Relaxed surfaces of Pd6Au3Ga (P21/m)

Miller indices refer to the conventional cell with roughly a = 8.6 Å, b = 4.1 Å, c = 9.1 Å, beta = 94.6°. A slab's termination, or an adsorbate's site, needn't be the most stable one. Unless it was free, the lattice is the bulk crystal's, which may come from another functional.

A (31-1) slab (24 Au, 8 Ga and 48 Pd atoms), relaxed in RPBE:
80
Lattice="10.0987 0 0 -4.166 14.0118 0 0 0 21.6808" pbc="T T F"
Au 4.254 1.513 7.25
Pd 4.396 4.35 7.235
Pd 4.756 7.087 7.231
Au 1.678 0.15 7.292
Pd 1.629 3.165 7.251
Ga 2.249 5.693 7.257
Pd 7.156 5.651 7.282
Au 7.386 8.461 7.252
Au -0.12 9.8 7.341
Pd -2.579 11.321 7.333
Pd 6.711 0.07 7.426
Pd 9.275 1.546 7.381
Pd 6.83 2.867 7.393
Pd 4.855 9.847 7.43
Au 2.419 11.214 7.447
Pd -0.02 12.685 7.384
Au 5.014 12.665 7.419
Ga -0.861 4.148 7.543
Pd -0.146 6.725 7.472
Pd 2.263 8.266 7.638
Pd 0.924 4.673 9.494
Pd 3.453 6.123 9.499
Ga 3.986 8.702 9.535
Au 3.383 3.174 9.57
Au 5.968 4.539 9.6
Pd 6.163 7.379 9.586
Pd 6.525 10.131 9.606
Pd 3.291 0.318 9.66
Au 0.806 1.733 9.671
Pd 5.833 1.679 9.715
Pd 8.412 3.067 9.723
Pd -1.582 5.848 9.689
Pd -1.205 8.625 9.651
Au -1.009 11.454 9.717
Pd -3.469 12.908 9.745
Au 8.306 0.22 9.776
Ga 0.938 7.258 9.818
Au 1.569 12.824 9.77
Pd 1.508 9.865 9.856
Pd 4.015 11.293 9.956
Pd 2.66 7.706 11.725
Pd 5.167 9.134 11.825
Au 2.536 4.767 11.905
Pd 0.046 6.091 11.936
Au 5.106 6.175 11.911
Ga 5.738 11.741 11.863
Pd 2.429 1.921 11.958
Au -0.064 3.255 12.01
Pd 5.009 3.308 11.966
Pd 7.55 4.669 12.02
Au 7.685 7.546 11.964
Pd -2.218 10.374 12.029
Pd -1.841 13.151 11.992
Au 4.873 0.448 12.081
Au 7.459 1.814 12.111
Pd 0.15 8.869 12.075
Ga 2.689 10.297 12.145
Pd 0.512 11.62 12.095
Pd 9.918 0.314 12.187
Pd 3.222 12.876 12.182
Pd 4.413 10.733 14.043
Ga 1.604 0.839 14.138
Au 4.256 7.786 14.234
Pd -3.278 12.274 14.209
Pd 4.012 2.12 14.288
Pd 1.566 3.441 14.3
Pd 4.131 4.917 14.255
Au 1.661 6.334 14.262
Pd 6.695 6.314 14.297
Pd -0.844 7.678 14.348
Pd 1.82 9.152 14.25
Au 6.795 9.199 14.34
Pd 6.445 0.638 14.446
Pd 9.212 1.822 14.43
Au 6.588 3.475 14.431
Au -0.935 4.838 14.389
Au -0.711 10.538 14.429
Pd -0.48 13.348 14.399
Ga 4.427 13.306 14.423
Pd 1.92 11.912 14.45

A (31-1) slab with H added as an adsorbate (24 Au, 8 Ga, 1 H and 48 Pd atoms), relaxed in RPBE with the first 40 atoms held:
81
Lattice="10.0987 0 0 -4.166 14.0118 0 0 0 21.6808" pbc="T T F"
Au 1.678 0.15 6.042
Au 4.254 1.513 6
Pd 1.629 3.165 6.001
Pd 4.396 4.35 5.985
Ga 2.249 5.693 6.007
Pd 7.156 5.651 6.032
Pd 4.756 7.087 5.981
Au 7.386 8.461 6.002
Pd 9.275 1.546 6.131
Pd 6.83 2.867 6.143
Au -0.12 9.8 6.091
Pd -2.579 11.321 6.083
Pd -0.02 12.685 6.134
Pd 6.711 0.07 6.176
Pd -0.146 6.725 6.222
Pd 4.855 9.847 6.18
Au 2.419 11.214 6.197
Au 5.014 12.665 6.169
Ga -0.861 4.148 6.293
Pd 2.263 8.266 6.388
Pd 0.924 4.673 8.244
Pd 3.453 6.123 8.249
Au 3.383 3.174 8.32
Pd 6.163 7.379 8.336
Ga 3.986 8.702 8.285
Pd 3.291 0.318 8.41
Au 0.806 1.733 8.421
Au 5.968 4.539 8.35
Pd -1.582 5.848 8.439
Pd -1.205 8.625 8.401
Pd 6.525 10.131 8.356
Au 8.306 0.22 8.526
Pd 5.833 1.679 8.465
Pd 8.412 3.067 8.473
Au -1.009 11.454 8.467
Au 1.569 12.824 8.52
Pd -3.469 12.908 8.495
Ga 0.938 7.258 8.568
Pd 1.508 9.865 8.606
Pd 4.015 11.293 8.706
Pd 2.673 7.693 10.479
Pd 5.179 9.12 10.573
Ga 5.754 11.724 10.605
Pd 2.433 1.917 10.714
Pd 5.015 3.3 10.726
Au 2.55 4.762 10.657
Pd 0.061 6.079 10.687
Au 5.122 6.166 10.663
Au 7.702 7.532 10.715
Pd -1.833 13.144 10.742
Au 4.877 0.44 10.832
Au -0.057 3.242 10.767
Pd 7.564 4.658 10.771
Pd 0.165 8.855 10.827
Pd -2.201 10.361 10.78
Pd 0.519 11.609 10.847
Pd 9.923 0.3 10.934
Au 7.464 1.802 10.856
Ga 2.698 10.286 10.894
Pd 3.232 12.864 10.933
Pd 4.433 10.708 12.794
Ga 1.611 0.801 12.879
Pd 4.166 4.911 13.04
Au 1.68 6.326 13.018
Pd 6.715 6.301 13.046
Au 4.281 7.77 12.985
Pd 1.849 9.132 13.002
Pd -3.26 12.244 12.956
Pd 4.041 2.067 13.055
Pd 1.565 3.423 13.082
Au -0.915 4.82 13.138
Pd -0.817 7.652 13.102
Au 6.823 9.181 13.092
Pd -0.463 13.309 13.149
Pd 6.469 0.607 13.192
Pd 9.216 1.802 13.178
Au 6.632 3.453 13.182
Au -0.682 10.503 13.186
Pd 1.94 11.883 13.202
Ga 4.45 13.277 13.176
H 3.266 3.533 13.749

A (31-1) slab with H added as an adsorbate (24 Au, 8 Ga, 1 H and 48 Pd atoms), relaxed in RPBE with the first 40 atoms held:
81
Lattice="10.0987 0 0 -4.166 14.0118 0 0 0 21.6808" pbc="T T F"
Au 1.678 0.15 6.042
Au 4.254 1.513 6
Pd 1.629 3.165 6.001
Pd 4.396 4.35 5.985
Ga 2.249 5.693 6.007
Pd 7.156 5.651 6.032
Pd 4.756 7.087 5.981
Au 7.386 8.461 6.002
Pd 9.275 1.546 6.131
Pd 6.83 2.867 6.143
Au -0.12 9.8 6.091
Pd -2.579 11.321 6.083
Pd -0.02 12.685 6.134
Pd 6.711 0.07 6.176
Pd -0.146 6.725 6.222
Pd 4.855 9.847 6.18
Au 2.419 11.214 6.197
Au 5.014 12.665 6.169
Ga -0.861 4.148 6.293
Pd 2.263 8.266 6.388
Pd 0.924 4.673 8.244
Pd 3.453 6.123 8.249
Au 3.383 3.174 8.32
Pd 6.163 7.379 8.336
Ga 3.986 8.702 8.285
Pd 3.291 0.318 8.41
Au 0.806 1.733 8.421
Au 5.968 4.539 8.35
Pd -1.582 5.848 8.439
Pd -1.205 8.625 8.401
Pd 6.525 10.131 8.356
Au 8.306 0.22 8.526
Pd 5.833 1.679 8.465
Pd 8.412 3.067 8.473
Au -1.009 11.454 8.467
Au 1.569 12.824 8.52
Pd -3.469 12.908 8.495
Ga 0.938 7.258 8.568
Pd 1.508 9.865 8.606
Pd 4.015 11.293 8.706
Pd 2.67 7.699 10.476
Pd 5.178 9.12 10.573
Ga 5.756 11.726 10.606
Pd 2.44 1.916 10.711
Pd 5.015 3.301 10.727
Au 2.545 4.76 10.653
Pd 0.059 6.08 10.686
Au 5.119 6.163 10.662
Au 7.697 7.533 10.715
Au 4.878 0.448 10.828
Au -0.053 3.244 10.761
Pd 7.563 4.657 10.772
Pd 0.163 8.858 10.825
Pd -2.203 10.361 10.778
Pd 0.523 11.613 10.85
Pd -1.825 13.14 10.751
Pd 9.93 0.299 10.934
Au 7.469 1.8 10.862
Ga 2.701 10.29 10.896
Pd 3.236 12.871 10.935
Pd 4.44 10.708 12.792
Ga 1.629 0.817 12.878
Pd 1.575 3.426 13.046
Pd 4.142 4.903 13.006
Au 1.678 6.319 13.016
Au 4.272 7.771 12.988
Pd 1.838 9.135 12.999
Pd -3.25 12.25 12.957
Pd 4.025 2.123 13.103
Au -0.917 4.827 13.143
Pd 6.71 6.307 13.052
Pd -0.822 7.661 13.099
Au 6.819 9.18 13.088
Pd 6.456 0.639 13.233
Pd 9.218 1.796 13.173
Au 6.611 3.478 13.18
Au -0.694 10.524 13.176
Pd 1.961 11.88 13.209
Pd -0.438 13.328 13.202
Ga 4.449 13.277 13.171
H 4.72 0.648 13.899

A (31-1) slab with H added as an adsorbate (24 Au, 8 Ga, 1 H and 48 Pd atoms), relaxed in RPBE with the first 40 atoms held:
81
Lattice="10.0987 0 0 -4.166 14.0118 0 0 0 21.6808" pbc="T T F"
Au 1.678 0.15 6.042
Au 4.254 1.513 6
Pd 1.629 3.165 6.001
Pd 4.396 4.35 5.985
Ga 2.249 5.693 6.007
Pd 7.156 5.651 6.032
Pd 4.756 7.087 5.981
Au 7.386 8.461 6.002
Pd 9.275 1.546 6.131
Pd 6.83 2.867 6.143
Au -0.12 9.8 6.091
Pd -2.579 11.321 6.083
Pd -0.02 12.685 6.134
Pd 6.711 0.07 6.176
Pd -0.146 6.725 6.222
Pd 4.855 9.847 6.18
Au 2.419 11.214 6.197
Au 5.014 12.665 6.169
Ga -0.861 4.148 6.293
Pd 2.263 8.266 6.388
Pd 0.924 4.673 8.244
Pd 3.453 6.123 8.249
Au 3.383 3.174 8.32
Pd 6.163 7.379 8.336
Ga 3.986 8.702 8.285
Pd 3.291 0.318 8.41
Au 0.806 1.733 8.421
Au 5.968 4.539 8.35
Pd -1.582 5.848 8.439
Pd -1.205 8.625 8.401
Pd 6.525 10.131 8.356
Au 8.306 0.22 8.526
Pd 5.833 1.679 8.465
Pd 8.412 3.067 8.473
Au -1.009 11.454 8.467
Au 1.569 12.824 8.52
Pd -3.469 12.908 8.495
Ga 0.938 7.258 8.568
Pd 1.508 9.865 8.606
Pd 4.015 11.293 8.706
Pd 2.677 7.69 10.478
Pd 5.185 9.115 10.574
Ga 5.758 11.721 10.607
Pd 2.436 1.908 10.704
Pd 5.019 3.296 10.721
Au 2.549 4.752 10.659
Pd 0.063 6.074 10.684
Au 5.125 6.158 10.67
Au 7.699 7.531 10.721
Pd -1.828 13.137 10.743
Au 4.88 0.434 10.823
Au -0.053 3.235 10.761
Pd 7.566 4.655 10.781
Pd 0.167 8.849 10.823
Pd -2.199 10.356 10.781
Pd 0.525 11.605 10.845
Pd 9.926 0.293 10.939
Au 7.465 1.801 10.863
Ga 2.7 10.279 10.897
Pd 3.234 12.857 10.936
Pd 4.441 10.704 12.793
Ga 1.629 0.808 12.882
Pd 4.021 2.077 13.035
Pd 4.142 4.883 13.044
Au 1.688 6.312 13.008
Au 4.284 7.769 12.992
Pd 1.851 9.119 13.002
Pd -3.258 12.257 12.962
Pd 1.585 3.413 13.05
Au -0.884 4.815 13.139
Pd 6.744 6.297 13.09
Pd -0.814 7.657 13.099
Au 6.828 9.183 13.091
Pd -0.448 13.315 13.149
Pd 6.455 0.594 13.19
Pd 9.221 1.792 13.185
Au 6.647 3.396 13.203
Au -0.678 10.511 13.185
Pd 1.945 11.866 13.206
Ga 4.443 13.272 13.182
H 5.741 5.023 13.8

A (113) slab (24 Au, 8 Ga and 48 Pd atoms), relaxed in RPBE:
80
Lattice="9.5792 0 0 4.6885 14.8246 0 0 0 21.7621" pbc="T T F"
Au 6.446 2.941 7.29
Pd 6.484 5.849 7.323
Ga 6.536 8.616 7.342
Pd 8.462 10.364 7.301
Au 11.193 11.752 7.333
Au 11.156 14.768 7.322
Pd 4.039 1.429 7.366
Pd 8.853 1.478 7.429
Au 1.695 2.965 7.449
Pd 8.865 4.426 7.431
Pd 8.796 7.411 7.368
Au 11.284 8.867 7.372
Pd 8.691 13.27 7.374
Pd 13.602 13.27 7.386
Pd 4.058 4.47 7.463
Au 11.272 5.95 7.476
Pd 4.464 10.259 7.492
Ga 6.358 12.106 7.541
Pd 6.347 14.819 7.46
Pd 4.213 7.437 7.711
Pd 6.748 10.274 9.501
Pd 4.625 2.866 9.647
Ga 4.717 5.699 9.593
Pd 6.75 7.38 9.602
Pd 7.011 1.48 9.706
Pd 6.945 4.427 9.696
Au 9.393 5.94 9.746
Au 9.329 8.872 9.678
Pd 11.786 10.327 9.703
Au 9.294 11.783 9.684
Pd 4.501 11.909 9.715
Pd 6.904 13.312 9.723
Pd 11.693 13.319 9.701
Au 9.298 14.796 9.712
Au 9.413 0.014 9.75
Pd 2.223 1.485 9.805
Au 9.441 2.991 9.808
Ga 4.442 9.063 9.843
Pd 2.391 7.379 9.871
Pd 2.391 4.517 10.011
Pd 4.904 7.318 11.751
Ga 2.853 2.772 11.919
Pd 4.905 4.455 11.891
Au 7.482 5.895 12.016
Au 7.434 8.844 11.954
Pd 5.073 10.35 11.957
Au 7.461 11.821 12.012
Pd 5.08 13.348 12.04
Pd 7.483 14.75 12.048
Au 7.58 0.052 12.078
Pd 5.088 1.507 12.059
Au 7.546 2.963 12.084
Pd 9.93 7.408 12.066
Pd 12.25 8.969 12.115
Pd 9.864 10.355 12.056
Au 12.265 11.863 12.05
Pd 9.87 13.341 12.061
Pd 10.124 4.455 12.16
Ga 2.578 6.136 12.17
Pd 0.547 1.56 12.261
Pd 3.082 4.398 14.051
Ga 5.626 14.554 14.221
Pd 2.831 1.576 14.27
Au 5.603 5.885 14.286
Pd 3.237 7.365 14.299
Pd 8.01 7.408 14.331
Au 5.601 8.869 14.313
Pd 8.022 10.356 14.333
Pd 5.637 11.84 14.303
Au 5.681 0.083 14.429
Au 5.591 2.968 14.39
Ga 10.338 3.219 14.42
Pd 8.079 4.423 14.394
Pd 10.39 5.986 14.439
Pd 12.835 10.406 14.396
Au 10.407 11.891 14.44
Pd 7.961 13.389 14.376
Pd 12.872 13.39 14.389
Pd 8.412 1.47 14.461
Au 10.429 8.894 14.472

A (113) slab with H added as an adsorbate (24 Au, 8 Ga, 1 H and 48 Pd atoms), relaxed in RPBE with the first 40 atoms held:
81
Lattice="9.5792 0 0 4.6885 14.8246 0 0 0 21.7621" pbc="T T F"
Au 6.446 2.941 6.04
Pd 4.039 1.429 6.116
Pd 6.484 5.849 6.073
Pd 8.796 7.411 6.118
Ga 6.536 8.616 6.092
Au 11.284 8.867 6.122
Pd 8.462 10.364 6.051
Au 11.193 11.752 6.083
Pd 8.691 13.27 6.124
Pd 13.602 13.27 6.136
Au 11.156 14.768 6.072
Pd 8.853 1.478 6.179
Au 1.695 2.965 6.199
Pd 8.865 4.426 6.181
Pd 4.058 4.47 6.213
Au 11.272 5.95 6.226
Pd 4.464 10.259 6.242
Pd 6.347 14.819 6.21
Ga 6.358 12.106 6.291
Pd 4.213 7.437 6.461
Ga 4.717 5.699 8.343
Pd 6.748 10.274 8.251
Pd 4.625 2.866 8.397
Pd 6.945 4.427 8.446
Pd 6.75 7.38 8.352
Au 9.329 8.872 8.428
Au 9.294 11.783 8.434
Au 9.413 0.014 8.5
Pd 7.011 1.48 8.456
Au 9.393 5.94 8.496
Pd 11.786 10.327 8.453
Pd 4.501 11.909 8.465
Pd 6.904 13.312 8.473
Pd 11.693 13.319 8.451
Au 9.298 14.796 8.462
Pd 2.223 1.485 8.555
Au 9.441 2.991 8.558
Pd 2.391 7.379 8.621
Ga 4.442 9.063 8.593
Pd 2.391 4.517 8.761
Pd 4.925 7.323 10.506
Pd 4.929 4.459 10.64
Ga 2.882 2.776 10.666
Au 7.457 8.846 10.704
Pd 5.096 10.355 10.712
Au 7.608 0.058 10.835
Pd 5.12 1.513 10.809
Au 7.574 2.972 10.833
Au 7.505 5.901 10.763
Pd 9.958 7.413 10.816
Pd 9.885 10.358 10.809
Au 7.488 11.829 10.776
Au 12.284 11.863 10.804
Pd 5.102 13.349 10.795
Pd 9.898 13.348 10.812
Pd 7.51 14.756 10.798
Pd 10.147 4.46 10.911
Ga 2.606 6.136 10.921
Pd 12.273 8.969 10.869
Pd 0.573 1.567 11.009
Pd 3.125 4.401 12.81
Pd 2.894 1.585 13.022
Au 5.645 5.883 13.044
Ga 5.691 14.577 12.953
Au 5.632 2.977 13.146
Pd 8.125 4.434 13.146
Pd 3.282 7.366 13.051
Pd 8.054 7.404 13.085
Au 5.651 8.86 13.064
Pd 8.077 10.343 13.085
Pd 5.724 11.849 13.078
Pd 8.028 13.415 13.133
Au 5.748 0.097 13.18
Pd 8.442 1.496 13.209
Ga 10.388 3.224 13.168
Pd 10.435 5.99 13.192
Au 10.48 8.888 13.219
Pd 3.29 10.402 13.185
Au 10.436 11.898 13.195
Pd 12.924 13.404 13.17
H 4.104 11.876 13.839

A (113) slab with H added as an adsorbate (24 Au, 8 Ga, 1 H and 48 Pd atoms), relaxed in RPBE with the first 40 atoms held:
81
Lattice="9.5792 0 0 4.6885 14.8246 0 0 0 21.7621" pbc="T T F"
Au 6.446 2.941 6.04
Pd 4.039 1.429 6.116
Pd 6.484 5.849 6.073
Pd 8.796 7.411 6.118
Ga 6.536 8.616 6.092
Au 11.284 8.867 6.122
Pd 8.462 10.364 6.051
Au 11.193 11.752 6.083
Pd 8.691 13.27 6.124
Pd 13.602 13.27 6.136
Au 11.156 14.768 6.072
Pd 8.853 1.478 6.179
Au 1.695 2.965 6.199
Pd 8.865 4.426 6.181
Pd 4.058 4.47 6.213
Au 11.272 5.95 6.226
Pd 4.464 10.259 6.242
Pd 6.347 14.819 6.21
Ga 6.358 12.106 6.291
Pd 4.213 7.437 6.461
Ga 4.717 5.699 8.343
Pd 6.748 10.274 8.251
Pd 4.625 2.866 8.397
Pd 6.945 4.427 8.446
Pd 6.75 7.38 8.352
Au 9.329 8.872 8.428
Au 9.294 11.783 8.434
Au 9.413 0.014 8.5
Pd 7.011 1.48 8.456
Au 9.393 5.94 8.496
Pd 11.786 10.327 8.453
Pd 4.501 11.909 8.465
Pd 6.904 13.312 8.473
Pd 11.693 13.319 8.451
Au 9.298 14.796 8.462
Pd 2.223 1.485 8.555
Au 9.441 2.991 8.558
Pd 2.391 7.379 8.621
Ga 4.442 9.063 8.593
Pd 2.391 4.517 8.761
Pd 4.928 7.325 10.51
Pd 4.927 4.462 10.64
Ga 2.88 2.778 10.664
Au 7.461 8.847 10.709
Pd 5.101 10.355 10.709
Au 7.608 0.062 10.828
Pd 5.116 1.515 10.807
Au 7.574 2.969 10.834
Au 7.503 5.9 10.767
Pd 9.954 7.411 10.815
Pd 9.89 10.358 10.807
Au 7.487 11.829 10.77
Au 12.294 11.865 10.799
Pd 9.901 13.347 10.818
Pd 5.11 13.353 10.794
Pd 7.518 14.752 10.807
Pd 10.146 4.458 10.911
Ga 2.605 6.138 10.921
Pd 12.276 8.972 10.864
Pd 0.58 1.562 11.013
Pd 3.121 4.407 12.813
Pd 2.891 1.584 13.018
Au 5.64 5.885 13.046
Ga 5.673 14.563 12.965
Au 5.628 2.979 13.144
Pd 8.119 4.426 13.147
Pd 3.275 7.369 13.051
Pd 8.048 7.415 13.085
Au 5.634 8.865 13.064
Pd 3.291 10.404 13.146
Pd 8.067 10.365 13.137
Pd 5.639 11.85 13.108
Pd 12.9 13.408 13.135
Au 5.712 0.104 13.18
Pd 8.45 1.483 13.217
Ga 10.384 3.223 13.169
Pd 10.428 5.99 13.19
Au 10.465 8.892 13.219
Au 10.466 11.896 13.195
Pd 8.017 13.396 13.189
H 7.303 11.835 13.819
